Relaxed structures from a DFT study of a vacancy of N next to a vacancy of Si in Si2N2O (Cmc21)

They can include metastable forms and reference structures, such as a clean host or a free molecule. Learned potentials proposed many of the starting structures, and made any amorphous part.

A periodic cell (N63O32Si63, net moment 1 μB), relaxed in r2SCAN:
158
Lattice="-4.4423 -8.2515 -9.7119 4.4423 8.2515 -9.7119 13.327 2.7505 0" pbc="T T T"
N 6.406 2.065 -17.755
N 1.912 -0.657 -17.744
N 11.389 2.067 -17.702
O 13.293 3.928 -17.167
O 8.909 1.159 -17.148
Si 7.327 0.841 -16.972
Si 1.547 0.859 -16.995
Si 10.486 0.838 -16.9
Si 11.738 3.555 -16.896
N 2.483 3.488 -15.412
N 2.476 -2.053 -15.31
N 1.932 0.702 -15.328
N 6.906 0.691 -15.307
N 6.348 3.431 -15.325
N 10.854 0.694 -15.201
N 11.378 3.389 -15.183
O 8.871 -1.14 -14.851
O 8.854 4.34 -14.836
O 4.395 1.64 -14.734
O -0.003 -1.118 -14.648
Si 10.446 -0.861 -14.554
Si 7.307 -0.812 -14.551
Si 2.811 1.981 -14.592
Si 7.281 4.668 -14.577
Si 1.583 -0.799 -14.532
Si 5.984 1.928 -14.547
Si 10.42 4.661 -14.549
Si 11.76 1.902 -14.3
N 15.312 7.642 -12.984
N 2.511 -3.433 -12.891
N 6.399 -3.431 -12.903
N 10.77 -0.837 -12.885
N 6.966 -0.687 -12.869
N 1.986 -0.643 -12.871
N 2.331 2.133 -12.93
N 6.415 2.064 -12.883
N 6.932 4.814 -12.896
N 10.58 4.773 -12.85
N 11.519 1.794 -12.507
O 0.019 -4.377 -12.438
O 4.464 -1.597 -12.411
O 4.426 3.839 -12.409
O 8.92 1.109 -12.29
O 8.878 6.677 -12.292
Si -1.538 -4.765 -12.187
Si 1.589 -4.695 -12.152
Si 2.83 3.615 -12.172
Si 2.898 -1.921 -12.139
Si 6.026 -1.932 -12.131
Si 1.553 0.843 -12.081
Si 7.328 0.82 -12.112
Si 6.009 3.568 -12.134
Si 7.297 6.319 -12.128
Si 10.452 6.305 -12.087
Si 10.417 0.565 -11.932
O 13.231 3.715 -11.941
Si 12.338 2.557 -11.151
N -1.913 -4.854 -10.521
N 1.949 -4.851 -10.476
N 6.962 -4.821 -10.463
N 2.57 -2.092 -10.46
N 2.062 0.68 -10.453
N 6.392 3.441 -10.462
N 2.5 3.463 -10.479
N 6.912 6.182 -10.458
N 11.356 8.869 -10.469
N 15.271 8.949 -10.471
N 6.361 -2.086 -10.445
N 6.95 0.672 -10.442
N 10.916 6.053 -10.442
O 0.089 -1.124 -10.335
O 4.48 1.636 -9.971
O 8.869 4.36 -9.966
O -0.004 -6.691 -9.93
O 4.458 -3.976 -9.942
O 8.867 -1.216 -9.946
Si 10.451 -0.804 -9.911
O 4.427 7.083 -9.935
O 13.348 7.103 -9.912
Si 1.608 -0.839 -9.773
N 11.237 2.995 -9.794
Si 1.572 -6.363 -9.711
Si -1.579 -6.344 -9.726
Si 2.891 -3.614 -9.715
Si 6.019 -3.605 -9.683
Si 7.304 -0.849 -9.698
Si 6.043 1.933 -9.7
Si 2.918 1.956 -9.716
Si 7.304 4.685 -9.702
Si 5.994 7.425 -9.705
Si 11.767 7.371 -9.684
Si 14.915 7.45 -9.684
Si 16.19 10.18 -9.68
Si 10.432 4.576 -9.617
N 11.354 2.344 -8.345
N 10.917 -0.559 -8.245
N -2 -6.143 -8.072
N 1.875 -0.707 -8.072
N 6.363 -3.465 -7.99
N 2.507 -3.448 -8.046
N 6.941 -0.693 -8.026
N 2.545 2.072 -8.044
N 6.397 2.077 -8.027
N 6.953 4.839 -8.024
N 10.776 4.906 -7.977
N 11.388 7.59 -8.02
N 15.292 7.592 -8
O 8.894 1.174 -7.672
O 0.003 -4.357 -7.592
O 4.428 -1.581 -7.524
Si 10.507 0.97 -7.546
O 4.459 3.925 -7.518
O 13.361 4.023 -7.541
O 8.853 6.747 -7.504
Si -1.589 -4.603 -7.388
Si 1.565 -4.68 -7.297
Si 2.85 -1.927 -7.306
Si 6.002 -1.93 -7.273
Si 1.581 0.835 -7.32
Si 7.344 0.827 -7.302
Si 2.891 3.581 -7.273
Si 6.029 3.587 -7.274
Si 11.787 3.691 -7.335
Si 7.292 6.363 -7.271
Si 10.418 6.401 -7.247
N 10.867 0.766 -5.811
N 11.414 3.476 -5.661
N 2.481 -2.08 -5.631
N 6.399 -2.088 -5.606
N 1.965 0.656 -5.649
N 6.982 0.683 -5.62
N 2.502 3.411 -5.609
N 6.399 3.436 -5.603
N 10.793 6.224 -5.58
O 4.472 1.58 -5.153
O -0.003 -1.141 -5.128
O 8.906 -1.098 -5.134
O 8.889 4.355 -5.11
Si 10.481 -0.732 -4.969
Si 1.569 -0.837 -4.877
Si 7.326 -0.837 -4.862
Si 2.898 1.885 -4.89
Si 6.038 1.915 -4.869
Si 11.753 1.96 -4.923
Si 7.318 4.684 -4.854
Si 10.462 4.689 -4.87
N 1.928 -0.715 -3.198
N 6.963 -0.734 -3.174
N 2.56 1.976 -3.21
N 6.395 2.037 -3.189
N 11.364 2.094 -3.236
O 8.882 1.146 -2.657
O 13.337 3.899 -2.691
Si 1.577 0.796 -2.445
Si 7.316 0.791 -2.423
Si 10.466 0.853 -2.447
Si 11.763 3.579 -2.437
N 1.933 0.668 -0.767
